Relaxed structures: Fm-3m LiBr(110) on F-43m ThNiSn(110)

3 cells of LiBr(110) on 2 of ThNiSn(110), with [1-1-2] along [001]; the film is strained by −1.8% and −1.8% in the plane and +1.3% along its normal. The learned potential PET-MAD placed the film on the substrate, for up to three pairs of terminations. DFT then relaxed up to 6 Å on each side of the interface, with the rest of the substrate held and the rest of the film rigid, and the same atoms of each slab alone.

The interface (30 Br, 30 Li, 20 Ni, 20 Sn and 20 Th atoms), relaxed in r2SCAN+rVV10:
120
Lattice="0 6.5422 0 -9.2521 0 0 0 0 56" pbc="T T F"
Sn -6.945 0.121 7.297
Sn -2.319 0.121 7.297
Th -6.945 3.347 7.411
Th -2.319 3.347 7.411
Ni -4.631 1.612 7.553
Ni -0.005 1.612 7.553
Th -4.629 0.032 9.627
Th -0.003 0.032 9.627
Sn -4.626 3.307 9.665
Sn 0 3.307 9.665
Ni -6.943 4.886 9.65
Ni -2.317 4.886 9.65
Sn -6.939 0 11.973
Sn -2.313 0 11.973
Ni -4.626 1.636 11.973
Ni 0 1.636 11.973
Th -6.939 3.271 11.973
Th -2.313 3.271 11.973
Th -4.626 0 14.286
Th 0 0 14.286
Sn -4.626 3.271 14.286
Sn 0 3.271 14.286
Ni -6.939 4.907 14.286
Ni -2.313 4.907 14.286
Sn -6.939 0 16.599
Sn -2.313 0 16.599
Ni -4.626 1.636 16.599
Ni 0 1.636 16.599
Th -6.939 3.271 16.599
Th -2.313 3.271 16.599
Th -4.626 0 18.912
Th 0 0 18.912
Sn -4.626 3.271 18.912
Sn 0 3.271 18.912
Ni -6.939 4.907 18.912
Ni -2.313 4.907 18.912
Sn -6.939 0 21.225
Sn -2.313 0 21.225
Ni -4.626 1.636 21.225
Ni 0 1.636 21.225
Th -6.939 3.271 21.225
Th -2.313 3.271 21.225
Th -4.626 0 23.538
Th 0 0 23.538
Sn -4.626 3.271 23.538
Sn 0 3.271 23.538
Ni -6.939 4.907 23.538
Ni -2.313 4.907 23.538
Sn -2.323 0.068 25.839
Ni -4.62 1.593 25.849
Th -6.982 3.272 25.834
Sn -6.956 0.014 25.884
Ni -0.01 1.549 25.942
Th -2.265 3.304 25.852
Ni -6.971 4.906 27.904
Ni -2.434 5.007 27.86
Sn -4.663 3.523 27.98
Th -4.641 0.153 28.168
Th -0.067 6.52 28.226
Sn -9.225 3.269 28.265
Li -2.365 3.584 29.975
Br -6.881 5.968 30.235
Li -8.88 2.223 31.127
Br -1.04 0.077 31.224
Br -4.087 2.224 31.323
Li -5.494 0.387 31.926
Li -2.503 1.228 33.114
Br -0.962 3.44 33.097
Li -8.906 5.7 33.242
Br -7.252 1.406 33.255
Li -5.447 3.365 33.322
Br -4.109 5.546 33.305
Li -8.786 2.428 35.144
Li -2.527 4.506 35.128
Br -7.208 4.583 35.088
Li -5.621 0.143 35.225
Br -1.036 0.185 35.164
Br -4.075 2.33 35.206
Br -7.185 1.27 37.111
Li -2.559 1.27 37.111
Li -5.643 3.451 37.111
Br -1.017 3.451 37.111
Li -8.727 5.631 37.111
Br -4.101 5.631 37.111
Li -5.643 0.179 39.059
Br -1.017 0.179 39.059
Li -8.727 2.36 39.059
Br -4.101 2.36 39.059
Br -7.185 4.541 39.059
Li -2.559 4.541 39.059
Br -7.185 1.27 41.008
Li -2.559 1.27 41.008
Li -5.643 3.451 41.008
Br -1.017 3.451 41.008
Li -8.727 5.631 41.008
Br -4.101 5.631 41.008
Li -5.643 0.179 42.957
Br -1.017 0.179 42.957
Li -8.727 2.36 42.957
Br -4.101 2.36 42.957
Br -7.185 4.541 42.957
Li -2.559 4.541 42.957
Li -2.563 1.271 44.805
Li -5.648 3.452 44.805
Li -8.732 5.633 44.805
Br -7.186 1.269 44.89
Br -1.018 3.449 44.89
Br -4.102 5.63 44.89
Br -1.02 0.18 46.784
Br -4.104 2.361 46.784
Br -7.188 4.542 46.784
Li -5.644 0.182 47.007
Li -8.729 2.363 47.007
Li -2.56 4.543 47.007
Li -2.561 1.275 48.444
Li -5.645 3.456 48.444
Li -8.729 5.637 48.444
Br -7.188 1.271 48.821
Br -1.02 3.452 48.821
Br -4.104 5.632 48.821

The strained slab of Fm-3m LiBr(110) alone (30 Br and 30 Li atoms), relaxed in r2SCAN+rVV10:
60
Lattice="0 6.5422 0 -9.2521 0 0 0 0 30.72" pbc="T T F"
Br -1.109 0.145 6.575
Br -4.193 2.326 6.575
Br -7.277 4.507 6.575
Li -5.737 0.145 6.948
Li -8.821 2.326 6.948
Li -2.653 4.506 6.948
Li -2.648 1.241 8.388
Li -5.732 3.421 8.388
Li -8.816 5.602 8.388
Br -7.274 1.24 8.61
Br -1.106 3.42 8.61
Br -4.19 5.601 8.61
Br -1.104 0.145 10.501
Br -4.188 2.326 10.501
Br -7.272 4.507 10.501
Li -5.732 0.149 10.582
Li -8.816 2.329 10.582
Li -2.648 4.51 10.582
Br -7.271 1.235 12.435
Li -2.645 1.235 12.435
Li -5.729 3.416 12.435
Br -1.103 3.416 12.435
Li -8.813 5.597 12.435
Br -4.187 5.597 12.435
Li -5.729 0.145 14.383
Br -1.103 0.145 14.383
Li -8.813 2.326 14.383
Br -4.187 2.326 14.383
Br -7.271 4.506 14.383
Li -2.645 4.506 14.383
Br -7.271 1.235 16.332
Li -2.645 1.235 16.332
Li -5.729 3.416 16.332
Br -1.103 3.416 16.332
Li -8.813 5.597 16.332
Br -4.187 5.597 16.332
Li -5.729 0.145 18.281
Br -1.103 0.145 18.281
Li -8.813 2.326 18.281
Br -4.187 2.326 18.281
Br -7.271 4.506 18.281
Li -2.645 4.506 18.281
Li -2.65 1.236 20.13
Li -5.734 3.417 20.13
Li -8.818 5.598 20.13
Br -7.272 1.234 20.214
Br -1.104 3.415 20.214
Br -4.188 5.595 20.214
Br -1.106 0.146 22.108
Br -4.19 2.327 22.108
Br -7.274 4.507 22.108
Li -5.731 0.147 22.331
Li -8.815 2.328 22.331
Li -2.647 4.509 22.331
Li -2.647 1.241 23.768
Li -5.731 3.422 23.768
Li -8.815 5.602 23.768
Br -7.274 1.236 24.145
Br -1.106 3.417 24.145
Br -4.19 5.598 24.145
